Relaxed structures from a DFT study of Rh(cyclo[C(CHCH3)CHCHCHCH])(chd) adsorbed on Rh(111)

They can include metastable forms and reference structures, such as a clean host or a free molecule. Learned potentials proposed many of the starting structures, and made any amorphous part.

A slab (C13H16Rh101), relaxed in rev-vdW-DF2 with the first 50 atoms held:
130
Lattice="13.4753 0 0 -6.7377 11.67 0 0 0 25" pbc="T T F"
Rh 0 1.556 6
Rh 2.695 1.556 6
Rh 5.39 1.556 6
Rh 8.085 1.556 6
Rh 10.78 1.556 6
Rh -1.347 3.89 6
Rh 1.348 3.89 6
Rh 4.043 3.89 6
Rh 6.738 3.89 6
Rh 9.433 3.89 6
Rh -2.695 6.224 6
Rh 0 6.224 6
Rh 2.695 6.224 6
Rh 5.39 6.224 6
Rh 8.085 6.224 6
Rh -4.043 8.558 6
Rh -1.347 8.558 6
Rh 1.348 8.558 6
Rh 4.043 8.558 6
Rh 6.738 8.558 6
Rh -5.39 10.892 6
Rh -2.695 10.892 6
Rh 0 10.892 6
Rh 2.695 10.892 6
Rh 5.39 10.892 6
Rh 1.348 0.778 8.2
Rh 4.043 0.778 8.2
Rh 6.738 0.778 8.2
Rh 9.433 0.778 8.2
Rh 12.128 0.778 8.2
Rh 0 3.112 8.2
Rh 2.695 3.112 8.2
Rh 5.39 3.112 8.2
Rh 8.085 3.112 8.2
Rh 10.78 3.112 8.2
Rh -1.347 5.446 8.2
Rh 1.348 5.446 8.2
Rh 4.043 5.446 8.2
Rh 6.738 5.446 8.2
Rh 9.433 5.446 8.2
Rh -2.695 7.78 8.2
Rh 0 7.78 8.2
Rh 2.695 7.78 8.2
Rh 5.39 7.78 8.2
Rh 8.085 7.78 8.2
Rh -4.043 10.114 8.2
Rh -1.347 10.114 8.2
Rh 1.348 10.114 8.2
Rh 4.043 10.114 8.2
Rh 6.738 10.114 8.2
Rh 0.004 0.003 10.364
Rh 2.692 0.007 10.372
Rh 10.776 -0.001 10.361
Rh -1.342 2.337 10.363
Rh 1.37 2.323 10.395
Rh 4.038 2.32 10.383
Rh 6.734 2.329 10.366
Rh 9.429 2.336 10.357
Rh -2.697 4.686 10.37
Rh 0 4.668 10.36
Rh 2.696 4.662 10.358
Rh 5.39 4.66 10.362
Rh 8.088 4.672 10.363
Rh -1.362 7.009 10.386
Rh 1.34 7.007 10.366
Rh 4.047 7.001 10.362
Rh 6.753 6.994 10.376
Rh 9.435 6.993 10.361
Rh -5.387 9.345 10.354
Rh -0.01 9.348 10.387
Rh 2.691 9.336 10.362
Rh 5.395 9.331 10.364
Rh -2.693 9.35 10.353
Rh -1.34 11.662 10.365
Rh 1.331 11.662 10.374
Rh -0.005 1.554 12.539
Rh 8.115 1.563 12.514
Rh 10.793 1.551 12.53
Rh -1.339 3.885 12.526
Rh 1.344 3.902 12.526
Rh 4.049 3.914 12.528
Rh 6.745 3.901 12.525
Rh 9.437 3.86 12.511
Rh 0 6.215 12.531
Rh 2.694 6.234 12.532
Rh 5.386 6.223 12.527
Rh -4.078 8.541 12.473
Rh -1.306 8.541 12.542
Rh 1.353 8.566 12.534
Rh 4.043 8.555 12.53
Rh 6.73 8.562 12.526
Rh -5.409 10.891 12.543
Rh -2.719 10.938 12.534
Rh 2.702 10.889 12.533
Rh 5.38 10.892 12.535
Rh 5.42 1.548 12.56
Rh 2.693 1.566 12.733
Rh -2.712 6.226 12.662
Rh 8.098 6.213 12.659
Rh -0.002 10.894 12.718
Rh -2.873 9.341 14.526
C 5.494 1.029 14.585
C -3.363 6.285 14.735
C 8.635 6.289 14.736
H 7.828 8.316 14.7
H 4.045 3.569 14.814
C -0.451 11.445 14.783
C 4.102 0.717 14.941
C 2.984 1.636 14.873
H -2.917 5.293 14.932
H 5.925 1.971 14.961
H 8.221 5.313 15.034
H 0.581 11.54 15.146
H 2.309 3.672 15.226
H 2.062 1.204 15.291
C 3.213 3.058 15.351
C -2.641 7.369 15.43
C 7.933 7.463 15.41
H -1.562 7.219 15.538
C -1.323 10.529 15.55
H 6.907 7.173 15.684
C -2.637 11.112 15.663
C -3.316 8.232 16.334
H -0.883 9.828 16.263
H 3.49 3.065 16.424
H -3.342 10.965 16.487
C 8.7 8.001 16.63
H 8.215 8.925 16.987
H -2.73 8.663 17.156
H 8.632 7.275 17.466

A slab (C13H16Rh101), relaxed in rev-vdW-DF2 with the first 50 atoms held:
130
Lattice="13.4753 0 0 -6.7377 11.67 0 0 0 25" pbc="T T F"
Rh 0 1.556 6
Rh 2.695 1.556 6
Rh 5.39 1.556 6
Rh 8.085 1.556 6
Rh 10.78 1.556 6
Rh -1.347 3.89 6
Rh 1.348 3.89 6
Rh 4.043 3.89 6
Rh 6.738 3.89 6
Rh 9.433 3.89 6
Rh -2.695 6.224 6
Rh 0 6.224 6
Rh 2.695 6.224 6
Rh 5.39 6.224 6
Rh 8.085 6.224 6
Rh -4.043 8.558 6
Rh -1.347 8.558 6
Rh 1.348 8.558 6
Rh 4.043 8.558 6
Rh 6.738 8.558 6
Rh -5.39 10.892 6
Rh -2.695 10.892 6
Rh 0 10.892 6
Rh 2.695 10.892 6
Rh 5.39 10.892 6
Rh 1.348 0.778 8.2
Rh 4.043 0.778 8.2
Rh 6.738 0.778 8.2
Rh 9.433 0.778 8.2
Rh 12.128 0.778 8.2
Rh 0 3.112 8.2
Rh 2.695 3.112 8.2
Rh 5.39 3.112 8.2
Rh 8.085 3.112 8.2
Rh 10.78 3.112 8.2
Rh -1.347 5.446 8.2
Rh 1.348 5.446 8.2
Rh 4.043 5.446 8.2
Rh 6.738 5.446 8.2
Rh 9.433 5.446 8.2
Rh -2.695 7.78 8.2
Rh 0 7.78 8.2
Rh 2.695 7.78 8.2
Rh 5.39 7.78 8.2
Rh 8.085 7.78 8.2
Rh -4.043 10.114 8.2
Rh -1.347 10.114 8.2
Rh 1.348 10.114 8.2
Rh 4.043 10.114 8.2
Rh 6.738 10.114 8.2
Rh -2.693 4.673 10.346
Rh 2.697 0.016 10.372
Rh 5.389 0.018 10.38
Rh 8.083 0.003 10.36
Rh 10.784 0.004 10.361
Rh -1.332 2.332 10.357
Rh 1.352 2.344 10.406
Rh 4.039 2.334 10.37
Rh 6.724 2.33 10.377
Rh 9.434 2.331 10.361
Rh 0.017 4.658 10.386
Rh 2.688 4.651 10.398
Rh 5.374 4.656 10.378
Rh 8.078 4.663 10.356
Rh -4.041 7.004 10.354
Rh -1.34 6.998 10.36
Rh 1.349 6.994 10.361
Rh 4.039 6.993 10.36
Rh 6.736 6.999 10.355
Rh -5.387 9.343 10.359
Rh -2.693 9.347 10.361
Rh 0 9.34 10.358
Rh 2.697 9.335 10.357
Rh 5.394 9.338 10.359
Rh -6.733 11.669 10.35
Rh 8.108 1.548 12.525
Rh 10.784 1.547 12.537
Rh -1.384 3.895 12.5
Rh 6.785 3.91 12.514
Rh 9.449 3.902 12.517
Rh -2.695 6.231 12.521
Rh 0.003 6.237 12.536
Rh 8.096 6.231 12.529
Rh 2.703 6.256 12.528
Rh 5.412 6.251 12.526
Rh -1.341 8.548 12.531
Rh -4.04 8.554 12.531
Rh 1.352 8.564 12.53
Rh 4.053 8.566 12.529
Rh 6.746 8.556 12.53
Rh -2.687 10.848 12.518
Rh -5.403 10.883 12.527
Rh 0.022 10.88 12.525
Rh 2.705 10.886 12.528
Rh 5.397 10.893 12.528
Rh 0 1.542 12.58
Rh 2.697 1.516 12.576
Rh 4.083 3.91 12.604
Rh 5.42 1.544 12.699
Rh 1.327 3.918 12.812
C 3.168 1.631 14.625
C 4.585 1.226 14.709
C 5.399 2.408 14.727
Rh -0.43 3.055 14.73
C 3.144 3.101 14.66
C 4.51 3.586 14.679
C 1.927 3.881 14.864
H 2.814 5.868 14.939
H 10.539 1.73 15.043
H 4.895 0.259 15.108
H 2.385 1.06 15.137
H 6.409 2.455 15.135
H 4.802 4.542 15.118
H 10.574 4.264 15.376
H 1.27 3.217 15.534
C 2.089 5.248 15.505
H 1.141 5.799 15.524
C 11.316 2.209 15.651
H 12.598 0.484 15.801
C 11.316 3.629 15.869
C 12.458 1.515 16.141
H 2.474 5.162 16.54
C -1.056 4.158 16.575
H -0.935 5.245 16.575
H 0.621 1.482 17.523
C -0.406 1.878 17.474
C -0.416 3.405 17.719
H 0.608 3.78 17.873
H 12.51 1.353 18.27
H -0.961 3.644 18.651

A slab (C13H16Rh101), relaxed in rev-vdW-DF2 with the first 50 atoms held:
130
Lattice="13.4753 0 0 -6.7377 11.67 0 0 0 25" pbc="T T F"
Rh 0 1.556 6
Rh 2.695 1.556 6
Rh 5.39 1.556 6
Rh 8.085 1.556 6
Rh 10.78 1.556 6
Rh -1.347 3.89 6
Rh 1.348 3.89 6
Rh 4.043 3.89 6
Rh 6.738 3.89 6
Rh 9.433 3.89 6
Rh -2.695 6.224 6
Rh 0 6.224 6
Rh 2.695 6.224 6
Rh 5.39 6.224 6
Rh 8.085 6.224 6
Rh -4.043 8.558 6
Rh -1.347 8.558 6
Rh 1.348 8.558 6
Rh 4.043 8.558 6
Rh 6.738 8.558 6
Rh -5.39 10.892 6
Rh -2.695 10.892 6
Rh 0 10.892 6
Rh 2.695 10.892 6
Rh 5.39 10.892 6
Rh 1.348 0.778 8.2
Rh 4.043 0.778 8.2
Rh 6.738 0.778 8.2
Rh 9.433 0.778 8.2
Rh 12.128 0.778 8.2
Rh 0 3.112 8.2
Rh 2.695 3.112 8.2
Rh 5.39 3.112 8.2
Rh 8.085 3.112 8.2
Rh 10.78 3.112 8.2
Rh -1.347 5.446 8.2
Rh 1.348 5.446 8.2
Rh 4.043 5.446 8.2
Rh 6.738 5.446 8.2
Rh 9.433 5.446 8.2
Rh -2.695 7.78 8.2
Rh 0 7.78 8.2
Rh 2.695 7.78 8.2
Rh 5.39 7.78 8.2
Rh 8.085 7.78 8.2
Rh -4.043 10.114 8.2
Rh -1.347 10.114 8.2
Rh 1.348 10.114 8.2
Rh 4.043 10.114 8.2
Rh 6.738 10.114 8.2
Rh 5.384 9.331 10.347
Rh 8.085 -0.001 10.353
Rh 10.785 0 10.356
Rh -1.343 2.33 10.358
Rh 1.353 2.334 10.353
Rh 4.038 2.346 10.38
Rh 6.737 2.336 10.351
Rh 9.434 2.337 10.355
Rh -2.697 4.677 10.358
Rh 0.004 4.67 10.353
Rh 2.698 4.676 10.364
Rh 5.396 4.677 10.357
Rh 8.082 4.681 10.357
Rh -4.053 7.021 10.401
Rh -1.347 7.002 10.353
Rh 1.359 6.997 10.368
Rh 4.052 6.991 10.385
Rh 6.73 7.008 10.371
Rh -5.38 9.334 10.395
Rh -2.707 9.33 10.367
Rh 0.002 9.332 10.352
Rh 2.701 9.332 10.355
Rh -6.718 11.656 10.393
Rh -4.058 11.658 10.381
Rh -1.365 11.661 10.371
Rh 5.407 1.541 12.527
Rh 8.092 1.547 12.526
Rh -0.011 1.582 12.521
Rh 2.699 1.569 12.519
Rh 10.777 1.562 12.524
Rh -1.345 3.888 12.526
Rh 1.333 3.895 12.52
Rh 4.058 3.861 12.541
Rh 6.77 3.859 12.511
Rh 9.44 3.879 12.526
Rh -2.676 6.207 12.526
Rh 0.007 6.213 12.523
Rh -1.306 8.544 12.504
Rh 1.347 8.564 12.516
Rh 4.046 8.583 12.537
Rh 6.73 8.621 12.484
Rh -2.658 10.891 12.531
Rh 0.016 10.891 12.528
Rh 2.691 10.903 12.526
Rh 5.365 10.903 12.524
Rh 8.116 6.184 12.556
Rh 2.69 6.258 12.637
Rh 5.385 6.17 12.672
Rh -3.993 8.521 12.75
Rh -5.456 10.939 12.829
H 4.249 4.311 14.521
C 4.457 5.421 14.552
Rh 6.804 7.346 14.574
H 3.917 8.322 14.612
C -3.778 9.677 14.592
C 3.239 6.239 14.68
H -2.889 10.334 14.661
C -3.723 8.281 14.945
C -5.137 10.172 14.894
C -5.534 11.546 14.905
H 3.151 0.887 14.97
H 1.734 1.969 15.108
H 2.378 5.682 15.086
H -2.793 7.742 15.127
H 0.163 0.028 15.221
C 3.44 7.596 15.33
C 2.127 0.975 15.374
C 5.64 5.696 15.375
H 6.361 4.878 15.471
H 2.47 8.046 15.589
C 7.628 9.074 15.602
C 8.523 7.957 15.69
C 5.653 6.782 16.3
H 6.882 9.341 16.353
H 2.208 0.938 16.479
H 8.565 7.246 16.519
C 4.373 7.545 16.552
H 4.582 8.571 16.899
H 6.323 6.7 17.166
H 3.841 7.044 17.387

A slab (C13H16Rh101), relaxed in rev-vdW-DF2 with the first 50 atoms held:
130
Lattice="13.4753 0 0 -6.7377 11.67 0 0 0 25" pbc="T T F"
Rh 0 1.556 6
Rh 2.695 1.556 6
Rh 5.39 1.556 6
Rh 8.085 1.556 6
Rh 10.78 1.556 6
Rh -1.347 3.89 6
Rh 1.348 3.89 6
Rh 4.043 3.89 6
Rh 6.738 3.89 6
Rh 9.433 3.89 6
Rh -2.695 6.224 6
Rh 0 6.224 6
Rh 2.695 6.224 6
Rh 5.39 6.224 6
Rh 8.085 6.224 6
Rh -4.043 8.558 6
Rh -1.347 8.558 6
Rh 1.348 8.558 6
Rh 4.043 8.558 6
Rh 6.738 8.558 6
Rh -5.39 10.892 6
Rh -2.695 10.892 6
Rh 0 10.892 6
Rh 2.695 10.892 6
Rh 5.39 10.892 6
Rh 1.348 0.778 8.2
Rh 4.043 0.778 8.2
Rh 6.738 0.778 8.2
Rh 9.433 0.778 8.2
Rh 12.128 0.778 8.2
Rh 0 3.112 8.2
Rh 2.695 3.112 8.2
Rh 5.39 3.112 8.2
Rh 8.085 3.112 8.2
Rh 10.78 3.112 8.2
Rh -1.347 5.446 8.2
Rh 1.348 5.446 8.2
Rh 4.043 5.446 8.2
Rh 6.738 5.446 8.2
Rh 9.433 5.446 8.2
Rh -2.695 7.78 8.2
Rh 0 7.78 8.2
Rh 2.695 7.78 8.2
Rh 5.39 7.78 8.2
Rh 8.085 7.78 8.2
Rh -4.043 10.114 8.2
Rh -1.347 10.114 8.2
Rh 1.348 10.114 8.2
Rh 4.043 10.114 8.2
Rh 6.738 10.114 8.2
Rh 0.005 0.004 10.351
Rh 2.7 0.022 10.367
Rh 5.39 0.003 10.367
Rh -1.346 2.344 10.361
Rh 6.734 2.335 10.36
Rh 9.432 2.333 10.36
Rh 1.349 2.356 10.375
Rh 4.039 2.351 10.388
Rh -2.696 4.673 10.354
Rh 0.002 4.67 10.389
Rh 2.694 4.666 10.39
Rh 5.376 4.663 10.373
Rh 8.084 4.668 10.362
Rh -4.035 7.005 10.359
Rh -1.342 7.003 10.36
Rh 1.354 6.995 10.376
Rh 4.044 7.001 10.353
Rh 6.74 7 10.352
Rh -5.385 9.344 10.354
Rh -2.688 9.342 10.363
Rh 0.013 9.323 10.376
Rh 2.682 9.323 10.375
Rh 5.387 9.335 10.354
Rh 1.346 11.665 10.362
Rh 4.038 11.668 10.364
Rh -0.021 1.526 12.505
Rh 10.763 1.544 12.535
Rh 2.69 1.566 12.547
Rh 5.396 1.556 12.536
Rh 8.086 1.552 12.53
Rh 6.756 3.883 12.527
Rh 9.436 3.887 12.53
Rh -2.705 6.217 12.523
Rh 5.447 6.245 12.507
Rh 8.1 6.231 12.527
Rh -4.043 8.564 12.531
Rh -1.369 8.576 12.521
Rh 4.085 8.597 12.512
Rh 6.759 8.57 12.527
Rh -5.384 10.893 12.525
Rh -2.701 10.903 12.534
Rh 0.006 10.89 12.536
Rh 2.691 10.886 12.54
Rh 5.405 10.899 12.522
Rh -1.374 3.864 12.592
Rh -0.047 6.242 12.56
Rh 2.777 6.258 12.57
Rh 1.308 3.921 12.677
Rh 4.064 3.904 12.679
Rh 1.337 8.537 12.702
C 1.241 5.004 14.582
C 2.677 5.395 14.615
C 0.454 6.276 14.584
C 1.397 7.419 14.635
Rh 0.057 2.825 14.71
C 3.764 4.422 14.747
C 2.745 6.839 14.659
H 5.445 5.802 15.004
H 3.622 7.399 14.992
H 3.393 3.453 15.119
H -0.484 6.323 15.148
H 1.157 8.309 15.231
H 11.344 1.137 15.306
H 0.193 0.086 15.365
H 5.803 4.114 15.422
H 0.972 4.317 15.455
C 5.02 4.884 15.457
C 12.168 1.629 15.83
C -0.002 1.034 15.873
H 11.177 3.524 16.102
H 2.061 1.484 16.288
C -1.388 2.96 16.327
C 1.032 1.829 16.432
H 4.805 5.112 16.52
C 0.772 2.713 17.631
C -0.621 3.379 17.561
H -0.529 4.477 17.574
H 1.565 3.476 17.699
H 0.867 2.103 18.548
H -1.222 3.121 18.453

A slab (C13H16Rh101), relaxed in rev-vdW-DF2 with the first 50 atoms held:
130
Lattice="13.4753 0 0 -6.7377 11.67 0 0 0 25" pbc="T T F"
Rh 0 1.556 6
Rh 2.695 1.556 6
Rh 5.39 1.556 6
Rh 8.085 1.556 6
Rh 10.78 1.556 6
Rh -1.347 3.89 6
Rh 1.348 3.89 6
Rh 4.043 3.89 6
Rh 6.738 3.89 6
Rh 9.433 3.89 6
Rh -2.695 6.224 6
Rh 0 6.224 6
Rh 2.695 6.224 6
Rh 5.39 6.224 6
Rh 8.085 6.224 6
Rh -4.043 8.558 6
Rh -1.347 8.558 6
Rh 1.348 8.558 6
Rh 4.043 8.558 6
Rh 6.738 8.558 6
Rh -5.39 10.892 6
Rh -2.695 10.892 6
Rh 0 10.892 6
Rh 2.695 10.892 6
Rh 5.39 10.892 6
Rh 1.348 0.778 8.2
Rh 4.043 0.778 8.2
Rh 6.738 0.778 8.2
Rh 9.433 0.778 8.2
Rh 12.128 0.778 8.2
Rh 0 3.112 8.2
Rh 2.695 3.112 8.2
Rh 5.39 3.112 8.2
Rh 8.085 3.112 8.2
Rh 10.78 3.112 8.2
Rh -1.347 5.446 8.2
Rh 1.348 5.446 8.2
Rh 4.043 5.446 8.2
Rh 6.738 5.446 8.2
Rh 9.433 5.446 8.2
Rh -2.695 7.78 8.2
Rh 0 7.78 8.2
Rh 2.695 7.78 8.2
Rh 5.39 7.78 8.2
Rh 8.085 7.78 8.2
Rh -4.043 10.114 8.2
Rh -1.347 10.114 8.2
Rh 1.348 10.114 8.2
Rh 4.043 10.114 8.2
Rh 6.738 10.114 8.2
Rh 9.432 2.332 10.348
Rh 5.4 0.007 10.362
Rh 1.349 2.333 10.356
Rh 4.049 2.342 10.352
Rh 12.125 2.327 10.359
Rh 6.738 2.357 10.381
Rh 0.001 4.668 10.354
Rh 2.702 4.671 10.354
Rh 5.398 4.682 10.388
Rh 8.071 4.675 10.379
Rh 10.772 4.667 10.355
Rh -1.347 7.004 10.353
Rh 1.358 7.007 10.358
Rh 4.069 6.995 10.393
Rh 6.731 7.008 10.387
Rh 9.422 7.001 10.366
Rh -2.7 9.333 10.356
Rh 0.006 9.338 10.351
Rh 5.4 9.326 10.372
Rh 8.071 9.327 10.379
Rh 2.705 9.359 10.388
Rh -4.043 11.666 10.359
Rh 1.364 11.664 10.373
Rh 4.034 11.652 10.398
Rh 6.736 11.66 10.357
Rh 0.01 1.563 12.526
Rh 2.7 1.555 12.528
Rh 5.378 1.553 12.526
Rh 8.095 1.572 12.497
Rh 10.789 1.57 12.527
Rh -1.338 3.894 12.526
Rh 1.342 3.885 12.525
Rh 4.015 3.867 12.525
Rh 9.463 3.886 12.517
Rh -2.668 6.223 12.518
Rh -0.004 6.219 12.525
Rh 2.674 6.198 12.524
Rh 8.119 6.246 12.544
Rh 1.331 8.543 12.523
Rh 3.977 8.521 12.492
Rh -4.009 8.585 12.518
Rh -1.345 8.554 12.526
Rh -5.378 10.91 12.534
Rh -2.683 10.899 12.527
Rh -0.016 10.886 12.516
Rh 5.434 10.948 12.536
Rh 6.738 3.865 12.655
Rh 5.349 6.227 12.686
Rh 6.788 8.567 12.749
Rh 2.665 10.913 12.91
C 7.839 6.47 14.592
Rh 4.895 9.334 14.561
H 7.648 0.295 14.743
C 6.685 5.558 14.657
C 6.764 4.114 14.767
C 5.48 6.359 14.832
C 7.314 7.851 14.76
H 2.07 8.235 14.763
C 1.609 11.119 14.826
H 10.024 0.845 14.996
H 8.929 3.857 14.997
C 2.981 11.463 15.037
H 5.821 3.663 15.109
H 8.791 6.193 15.059
H 7.982 8.591 15.214
H 0.1 9.592 15.151
H 4.582 5.905 15.262
C 5.922 7.724 15.289
H 7.957 2.425 15.402
C 7.978 3.522 15.453
C 1.045 9.944 15.598
C 2.027 8.78 15.739
C 3.81 10.587 15.858
C 3.4 9.259 16.152
H 5.83 7.867 16.385
H 4.606 11.066 16.442
H 8 3.812 16.522
H 1.645 8.042 16.462
H 0.795 10.337 16.605
H 3.857 8.763 17.014
